Relaxed structures: Y2Ni2CGe2

Hydrostatic pressure was applied to Y2Ni2CGe2. The atoms and the lattice relaxed at each pressure.

Y2Ni2CGe2 (C2/m), at 4 GPa, relaxed in r2SCAN (VASP):
{"group": "C2/m", "cell": {"a": 10.613, "b": 3.908, "c": 6.738, "beta": 128.13}, "sites": [["C", "2a", 0, 0, 0], ["Ge", "4i", 0.1565, 0, 0.6096], ["Ni", "4i", 0.1982, 0, 0.2964], ["Y", "4i", 0.062, 0.5, 0.8305]]}

Y2Ni2CGe2 (C2/m), at 4 GPa, relaxed in PBEsol (GPAW):
{"group": "C2/m", "cell": {"a": 10.593, "b": 3.871, "c": 6.672, "beta": 128.36}, "sites": [["C", "2a", 0, 0, 0], ["Ge", "4i", 0.1554, 0, 0.6127], ["Ni", "4i", 0.1987, 0, 0.3006], ["Y", "4i", 0.0622, 0.5, 0.8318]]}

Y2Ni2CGe2 (C2/m), at 8 GPa, relaxed in r2SCAN (VASP):
{"group": "C2/m", "cell": {"a": 10.523, "b": 3.877, "c": 6.672, "beta": 128.26}, "sites": [["C", "2a", 0, 0, 0], ["Ge", "4i", 0.1555, 0, 0.6103], ["Ni", "4i", 0.1996, 0, 0.2998], ["Y", "4i", 0.0625, 0.5, 0.8314]]}

Y2Ni2CGe2 (C2/m), at 8 GPa, relaxed in PBEsol (GPAW):
{"group": "C2/m", "cell": {"a": 10.522, "b": 3.837, "c": 6.608, "beta": 128.52}, "sites": [["C", "2a", 0, 0, 0], ["Ge", "4i", 0.1546, 0, 0.6141], ["Ni", "4i", 0.1999, 0, 0.3042], ["Y", "4i", 0.0627, 0.5, 0.8326]]}

Y2Ni2CGe2 (C2/m), at 12 GPa, relaxed in r2SCAN (VASP):
{"group": "C2/m", "cell": {"a": 10.445, "b": 3.849, "c": 6.613, "beta": 128.37}, "sites": [["C", "2a", 0, 0, 0], ["Ge", "4i", 0.1546, 0, 0.6112], ["Ni", "4i", 0.2008, 0, 0.3026], ["Y", "4i", 0.0629, 0.5, 0.8321]]}

Y2Ni2CGe2 (C2/m), at 12 GPa, relaxed in PBEsol (GPAW):
{"group": "C2/m", "cell": {"a": 10.452, "b": 3.809, "c": 6.55, "beta": 128.61}, "sites": [["C", "2a", 0, 0, 0], ["Ge", "4i", 0.1539, 0, 0.6152], ["Ni", "4i", 0.201, 0, 0.3068], ["Y", "4i", 0.0629, 0.5, 0.833]]}

Y2Ni2CGe2 (C2/m), at 16 GPa, relaxed in r2SCAN (VASP):
{"group": "C2/m", "cell": {"a": 10.377, "b": 3.823, "c": 6.56, "beta": 128.47}, "sites": [["C", "2a", 0, 0, 0], ["Ge", "4i", 0.1539, 0, 0.612], ["Ni", "4i", 0.2018, 0, 0.3052], ["Y", "4i", 0.0632, 0.5, 0.8326]]}

Y2Ni2CGe2 (C2/m), at 16 GPa, relaxed in PBEsol (GPAW):
{"group": "C2/m", "cell": {"a": 10.389, "b": 3.783, "c": 6.497, "beta": 128.7}, "sites": [["C", "2a", 0, 0, 0], ["Ge", "4i", 0.1534, 0, 0.6163], ["Ni", "4i", 0.202, 0, 0.3091], ["Y", "4i", 0.0629, 0.5, 0.8333]]}
